Relaxed structures: Pbam Bi2Al4O9(100) on C2/m Al2O3(100)

2 cells of Bi2Al4O9(100) on 6 of Al2O3(100), with [001] along [010]; the film is strained by +3.9% and +2.3% in the plane and −2.3% along its normal. The learned potential PET-MAD placed the film on the substrate, for up to three pairs of terminations. DFT then relaxed up to 6 Å on each side of the interface, with the rest of the substrate held and the rest of the film rigid, and the same atoms of each slab alone.

The interface (136 Al, 20 Bi and 234 O atoms), relaxed in r2SCAN+rVV10:
390
Lattice="5.8057 0 0 0 16.8291 0 0 0 57.6" pbc="T T F"
O 1.452 1.139 6.988
O 4.355 1.139 6.988
O 1.451 4.311 7.012
O 4.354 4.311 7.012
O 1.452 6.749 6.988
O 4.355 6.749 6.988
O 1.451 9.92 7.012
O 4.354 9.92 7.012
O 1.452 12.358 6.988
O 4.355 12.358 6.988
O 1.451 15.53 7.012
O 4.354 15.53 7.012
Al 0 5.534 7.246
Al 2.903 5.534 7.246
Al 0 11.144 7.246
Al 2.903 11.144 7.246
Al 0 16.753 7.246
Al 2.903 16.753 7.246
Al 1.452 2.719 7.826
Al 4.355 2.719 7.826
Al 1.452 8.329 7.826
Al 4.355 8.329 7.826
Al 1.452 13.938 7.826
Al 4.355 13.938 7.826
O 0.001 2.703 8.841
O 2.903 2.703 8.841
O 0.001 8.312 8.841
O 2.903 8.312 8.841
O 0.001 13.922 8.841
O 2.903 13.922 8.841
O 0.001 5.559 9.065
O 2.904 5.559 9.065
O 0.001 11.168 9.065
O 2.904 11.168 9.065
O 0.001 16.778 9.065
O 2.904 16.778 9.065
Al 1.452 5.522 10.031
Al 4.355 5.522 10.031
Al 1.452 11.132 10.031
Al 4.355 11.132 10.031
Al 1.452 16.742 10.031
Al 4.355 16.742 10.031
Al 0.001 2.798 10.723
Al 2.904 2.798 10.723
Al 0.001 8.408 10.723
Al 2.904 8.408 10.723
Al 0.001 14.018 10.723
Al 2.904 14.018 10.723
O 1.452 3.965 10.815
O 4.355 3.965 10.815
O 1.452 9.575 10.815
O 4.355 9.575 10.815
O 1.452 15.184 10.815
O 4.355 15.184 10.815
O 1.452 1.454 10.921
O 4.355 1.454 10.921
O 1.452 7.064 10.921
O 4.355 7.064 10.921
O 1.452 12.674 10.921
O 4.355 12.674 10.921
O 0 2.636 12.669
O 2.903 2.636 12.669
O 0 8.245 12.669
O 2.903 8.245 12.669
O 0 13.855 12.669
O 2.903 13.855 12.669
O 0 0.106 12.797
O 2.903 0.106 12.797
Al 1.451 1.284 12.839
Al 4.354 1.284 12.839
O 0 5.715 12.797
O 2.903 5.715 12.797
Al 1.451 6.894 12.839
Al 4.354 6.894 12.839
O 0 11.325 12.797
O 2.903 11.325 12.797
Al 1.451 12.503 12.839
Al 4.354 12.503 12.839
Al 0 4.162 13.607
Al 2.903 4.162 13.607
Al 0 9.772 13.607
Al 2.903 9.772 13.607
Al 0 15.382 13.607
Al 2.903 15.382 13.607
O 1.451 4.113 14.588
O 4.354 4.113 14.588
O 1.451 9.723 14.588
O 4.354 9.723 14.588
O 1.451 15.332 14.588
O 4.354 15.332 14.588
O 1.451 1.406 14.697
O 4.354 1.406 14.697
O 1.451 7.016 14.697
O 4.354 7.016 14.697
O 1.451 12.625 14.697
O 4.354 12.625 14.697
Al 0 1.357 15.679
Al 2.903 1.357 15.679
Al 0 6.966 15.679
Al 2.903 6.966 15.679
Al 0 12.576 15.679
Al 2.903 12.576 15.679
Al 1.451 4.235 16.447
Al 4.354 4.235 16.447
Al 1.451 9.845 16.447
Al 4.354 9.845 16.447
Al 1.451 15.454 16.447
Al 4.354 15.454 16.447
O 0 5.413 16.489
O 2.903 5.413 16.489
O 0 11.023 16.489
O 2.903 11.023 16.489
O 0 16.632 16.489
O 2.903 16.632 16.489
O 0 2.883 16.617
O 2.903 2.883 16.617
O 0 8.493 16.617
O 2.903 8.493 16.617
O 0 14.102 16.617
O 2.903 14.102 16.617
O 1.451 4.061 18.37
O 4.354 4.061 18.37
O 1.451 9.671 18.37
O 4.354 9.671 18.37
O 1.451 15.28 18.37
O 4.354 15.28 18.37
O 1.451 1.531 18.498
O 4.354 1.531 18.498
Al 0 2.709 18.54
Al 2.903 2.709 18.54
O 1.451 7.141 18.498
O 4.354 7.141 18.498
Al 0 8.319 18.54
Al 2.903 8.319 18.54
O 1.451 12.75 18.498
O 4.354 12.75 18.498
Al 0 13.928 18.54
Al 2.903 13.928 18.54
Al 1.451 5.587 19.308
Al 4.354 5.587 19.308
Al 1.451 11.197 19.308
Al 4.354 11.197 19.308
Al 1.451 16.807 19.308
Al 4.354 16.807 19.308
O 0 5.538 20.29
O 2.903 5.538 20.29
O 0 11.148 20.29
O 2.903 11.148 20.29
O 0 16.757 20.29
O 2.903 16.757 20.29
O 0 2.831 20.399
O 2.903 2.831 20.399
O 0 8.441 20.399
O 2.903 8.441 20.399
O 0 14.051 20.399
O 2.903 14.051 20.399
Al 1.451 2.782 21.381
Al 4.354 2.782 21.381
Al 1.451 8.392 21.381
Al 4.354 8.392 21.381
Al 1.451 14.001 21.381
Al 4.354 14.001 21.381
Al 0 0.05 22.149
Al 2.903 0.05 22.149
Al 0 5.66 22.149
Al 2.903 5.66 22.149
Al 0 11.27 22.149
Al 2.903 11.27 22.149
O 1.451 1.228 22.191
O 4.354 1.228 22.191
O 1.451 6.838 22.191
O 4.354 6.838 22.191
O 1.451 12.448 22.191
O 4.354 12.448 22.191
O 1.451 4.308 22.319
O 4.354 4.308 22.319
O 1.451 9.918 22.319
O 4.354 9.918 22.319
O 1.451 15.528 22.319
O 4.354 15.528 22.319
O 2.901 5.484 24.076
O 5.805 5.484 24.076
O 0.001 11.092 24.072
O 2.902 11.092 24.071
O 0 16.712 24.08
O 2.902 16.712 24.08
O 2.9 2.973 24.196
O 5.805 2.973 24.196
O 0 8.581 24.193
O 2.902 8.581 24.192
O 0.002 14.201 24.184
O 2.903 14.201 24.183
Al 1.45 4.141 24.265
Al 4.353 4.14 24.266
Al 1.451 9.749 24.268
Al 4.354 9.749 24.268
Al 1.452 15.369 24.267
Al 4.355 15.368 24.268
Al 2.902 12.639 24.949
Al 0.001 1.418 24.986
Al 2.898 1.419 24.987
Al 0 7.023 24.973
Al 2.899 7.023 24.973
Al 0.005 12.639 24.951
O 1.45 6.978 25.945
O 4.352 6.981 25.938
O 1.454 12.602 25.919
O 4.356 12.602 25.91
O 1.449 1.393 25.962
O 4.353 1.388 25.952
O 1.453 15.466 26.149
O 1.448 4.239 26.153
O 4.351 4.239 26.151
O 1.452 9.844 26.15
O 4.354 9.846 26.152
O 4.355 15.463 26.152
Al 2.898 4.219 27.16
Al 5.803 4.22 27.159
Al 0.002 9.824 27.164
Al 2.902 9.826 27.166
Al 0.003 15.452 27.163
Al 2.902 15.451 27.165
Al 1.454 12.626 27.735
Al 4.359 12.631 27.712
Al 1.449 1.406 27.797
Al 4.352 1.395 27.775
Al 1.448 7.019 27.769
Al 4.351 7.026 27.754
O 2.902 0.192 28.007
O 5.804 0.193 28.005
O 2.905 2.644 28.005
O 5.795 2.647 28.01
O 2.902 5.788 28.024
O 5.796 5.789 28.019
O 2.901 8.235 27.969
O 5.803 8.234 27.969
O 0.003 11.411 27.982
O 2.905 11.414 27.985
O 0.006 13.855 27.961
O 2.904 13.854 27.965
Bi 4.326 4.146 30.683
Bi 4.371 12.537 30.786
O 4.451 2.395 31.818
O 5.76 5.07 31.761
O 4.048 10.72 31.786
O 2.732 12.996 31.913
O 1.445 2.31 32.07
O 1.092 10.806 32.101
O 5.563 13.519 32.113
O 2.921 4.578 32.175
Al 1.379 5.236 32.731
Al 1.365 13.709 32.769
Al 2.945 2.591 32.916
Al 5.427 10.649 32.948
Al 2.576 11.166 33.002
Al 0.046 2.572 33.084
O 1.578 6.847 33.297
O 1.599 15.325 33.28
O 1.099 3.965 34.047
O 5.611 9.254 34.029
O 0.015 1.072 34.105
O 2.807 1.119 34.062
O 4.264 3.295 34.125
O 2.607 9.602 34.08
O 4.324 11.657 34.068
O 1.618 12.456 34.094
Al 1.345 8.314 34.195
Al 1.436 16.785 34.201
Bi 4.239 5.53 34.403
Bi 4.183 13.926 34.422
Bi 4.28 1.35 35.601
Bi 4.147 9.747 35.593
Al 1.283 4.271 35.822
O 4.186 7.587 35.779
Al 1.366 12.701 35.849
O 4.239 16.002 35.765
O 2.753 5.302 35.948
O 1.32 7.771 35.864
O 1.343 16.183 35.857
O 5.659 5.334 36.045
O 5.71 13.739 35.952
O 2.817 13.725 36.103
O 1.325 2.876 36.889
Al 2.71 7.088 36.893
Al 5.748 7.087 36.893
O 1.325 11.291 36.889
Al 2.71 15.502 36.893
Al 5.748 15.502 36.893
O 2.754 0.408 37.829
O 5.703 0.409 37.83
O 2.754 8.822 37.829
O 5.703 8.823 37.83
O 1.326 6.374 37.935
O 1.326 14.789 37.935
Al 1.326 1.512 37.98
O 4.229 6.531 37.994
Al 1.326 9.927 37.98
O 4.229 14.945 37.994
Bi 4.23 4.362 38.137
Bi 4.23 12.777 38.137
Bi 4.229 0.158 39.408
Bi 4.229 8.572 39.408
O 1.327 2.164 39.611
O 4.228 2.324 39.553
Al 1.326 5.722 39.566
O 1.327 10.578 39.611
O 4.228 10.739 39.553
Al 1.326 14.136 39.566
O 2.752 4.614 39.713
O 5.704 4.617 39.717
O 2.752 13.029 39.713
O 5.704 13.031 39.717
Al 2.708 2.881 40.651
Al 5.748 2.879 40.651
O 1.324 7.089 40.653
Al 2.708 11.295 40.651
Al 5.748 11.294 40.651
O 1.324 15.504 40.653
O 2.752 1.147 41.589
O 5.703 1.143 41.586
O 2.752 9.562 41.589
O 5.703 9.558 41.586
Al 1.326 0.04 41.741
O 4.229 3.436 41.75
O 1.325 3.596 41.692
Al 1.326 8.454 41.741
O 4.229 11.851 41.75
O 1.325 12.011 41.692
Bi 4.228 5.604 41.897
Bi 4.228 14.018 41.897
Bi 4.229 1.396 43.167
Bi 4.229 9.811 43.167
Al 1.325 4.245 43.323
O 4.229 7.643 43.311
Al 1.325 12.66 43.323
O 4.229 16.057 43.311
O 1.325 7.799 43.37
O 1.325 16.213 43.37
O 2.753 5.351 43.479
O 5.703 5.351 43.477
O 2.753 13.766 43.479
O 5.703 13.765 43.477
O 1.325 2.876 44.409
Al 2.71 7.088 44.413
Al 5.748 7.087 44.413
O 1.325 11.291 44.409
Al 2.71 15.502 44.413
Al 5.748 15.502 44.413
O 2.773 0.43 45.313
O 5.689 0.433 45.319
O 2.773 8.844 45.313
O 5.689 8.847 45.319
O 1.325 6.396 45.445
O 1.325 14.811 45.445
Al 1.33 1.49 45.469
O 4.229 6.582 45.523
Al 1.33 9.905 45.469
O 4.229 14.997 45.523
Bi 4.227 4.407 45.692
Bi 4.227 12.821 45.692
Bi 4.228 0.195 46.9
Bi 4.228 8.609 46.9
Al 1.324 5.815 47.11
Al 1.324 14.229 47.11
O 1.34 1.866 47.224
O 4.229 2.445 47.168
O 2.718 4.668 47.204
O 5.731 4.673 47.209
O 1.34 10.28 47.224
O 4.229 10.86 47.168
O 2.718 13.082 47.204
O 5.731 13.088 47.209
O 1.323 7.315 48.007
O 1.323 15.729 48.007
Al 2.748 3.155 48.266
Al 5.695 3.162 48.272
Al 2.748 11.569 48.266
Al 5.695 11.577 48.272
Al 1.327 0.532 48.524
Al 1.327 8.947 48.524
O 5.63 1.043 49.245
O 1.32 3.478 49.222
O 5.63 9.458 49.245
O 1.32 11.892 49.222
O 2.82 1.037 49.269
O 2.82 9.451 49.269
O 4.222 3.418 49.434
O 4.222 11.833 49.434
Bi 4.232 1.71 50.587
Bi 4.232 10.124 50.587

The strained slab of Pbam Bi2Al4O9(100) alone (40 Al, 20 Bi and 90 O atoms), relaxed in r2SCAN+rVV10:
150
Lattice="5.8057 0 0 0 16.8291 0 0 0 33.6" pbc="T T F"
Bi 4.3 4.143 6.862
Bi 4.339 12.549 6.887
O 5.77 5.068 7.872
O 4.053 10.748 7.931
O 4.458 2.417 8.011
O 2.743 13.03 8.069
O 5.563 13.49 8.217
O 1.456 2.336 8.269
O 2.924 4.621 8.341
O 1.108 10.809 8.255
Al 1.364 5.257 8.882
Al 1.349 13.711 8.905
Al 2.958 2.569 9.106
Al 5.435 10.686 9.093
Al 2.584 11.18 9.155
Al 0.052 2.595 9.274
O 1.543 15.329 9.433
O 1.542 6.865 9.455
O 2.811 1.101 10.232
O 1.053 4.007 10.212
O 5.609 9.287 10.181
O 2.605 9.622 10.241
O 4.316 11.676 10.224
O 1.608 12.468 10.242
O 0.016 1.096 10.288
O 4.235 3.303 10.313
Al 1.336 8.337 10.351
Al 1.421 16.787 10.361
Bi 4.24 5.538 10.571
Bi 4.185 13.933 10.573
Bi 4.149 9.762 11.745
Bi 4.274 1.355 11.784
O 4.183 7.599 11.934
O 4.238 16.013 11.928
Al 1.272 4.289 11.988
O 1.315 7.782 12.019
Al 1.363 12.711 12
O 1.339 16.191 12.018
O 2.744 5.317 12.104
O 5.704 13.746 12.11
O 5.647 5.344 12.22
O 2.815 13.736 12.25
O 1.321 2.888 13.046
Al 2.705 7.099 13.05
Al 5.744 7.099 13.05
O 1.321 11.302 13.046
Al 2.705 15.514 13.05
Al 5.744 15.513 13.05
O 2.75 0.419 13.986
O 5.699 0.42 13.987
O 2.75 8.834 13.986
O 5.699 8.834 13.987
Al 1.322 1.524 14.137
O 1.322 6.386 14.092
Al 1.322 9.938 14.137
O 1.322 14.8 14.092
O 4.225 6.542 14.15
O 4.225 14.956 14.15
Bi 4.225 4.374 14.294
Bi 4.225 12.788 14.294
Bi 4.224 0.169 15.565
Bi 4.224 8.584 15.565
O 4.223 2.335 15.71
Al 1.322 5.733 15.723
O 4.223 10.75 15.71
Al 1.322 14.147 15.723
O 1.322 2.175 15.768
O 1.322 10.589 15.768
O 2.748 4.625 15.87
O 5.699 4.628 15.873
O 2.748 13.04 15.87
O 5.699 13.042 15.873
Al 2.704 2.892 16.808
Al 5.744 2.891 16.807
O 1.319 7.1 16.81
Al 2.704 11.306 16.808
Al 5.744 11.305 16.807
O 1.319 15.515 16.81
O 2.747 1.159 17.746
O 5.699 1.155 17.742
O 2.747 9.573 17.746
O 5.699 9.569 17.742
O 1.32 3.607 17.848
O 1.32 12.022 17.848
Al 1.321 0.051 17.898
O 4.224 3.448 17.907
Al 1.321 8.466 17.898
O 4.224 11.862 17.907
Bi 4.223 5.615 18.054
Bi 4.223 14.03 18.054
Bi 4.224 1.408 19.324
Bi 4.224 9.822 19.324
Al 1.321 4.256 19.48
O 4.224 7.654 19.468
O 1.321 7.81 19.527
Al 1.321 12.671 19.48
O 4.224 16.069 19.468
O 1.321 16.224 19.527
O 2.749 5.362 19.635
O 5.699 5.362 19.633
O 2.749 13.777 19.635
O 5.699 13.777 19.633
O 1.321 2.888 20.566
Al 2.705 7.099 20.57
Al 5.744 7.099 20.57
O 1.321 11.302 20.566
Al 2.705 15.514 20.57
Al 5.744 15.513 20.57
O 2.769 0.441 21.47
O 5.684 0.444 21.476
O 2.769 8.856 21.47
O 5.684 8.859 21.476
Al 1.325 1.501 21.625
O 1.321 6.407 21.601
Al 1.325 9.916 21.625
O 1.321 14.822 21.601
O 4.224 6.593 21.68
O 4.224 15.008 21.68
Bi 4.223 4.418 21.849
Bi 4.223 12.832 21.849
Bi 4.224 0.206 23.056
Bi 4.224 8.62 23.056
O 4.224 2.456 23.325
Al 1.32 5.826 23.266
O 4.224 10.871 23.325
Al 1.32 14.24 23.266
O 1.335 1.877 23.381
O 2.713 4.679 23.361
O 5.727 4.684 23.366
O 1.335 10.291 23.381
O 2.713 13.094 23.361
O 5.727 13.099 23.366
O 1.318 7.326 24.164
O 1.318 15.741 24.164
Al 2.743 3.166 24.423
Al 5.691 3.173 24.428
Al 2.743 11.58 24.423
Al 5.691 11.588 24.428
Al 1.323 0.543 24.681
Al 1.323 8.958 24.681
O 2.815 1.048 25.426
O 5.625 1.054 25.401
O 1.316 3.489 25.379
O 2.815 9.462 25.426
O 5.625 9.469 25.401
O 1.316 11.904 25.379
O 4.218 3.43 25.591
O 4.218 11.844 25.591
Bi 4.228 1.721 26.744
Bi 4.228 10.136 26.744
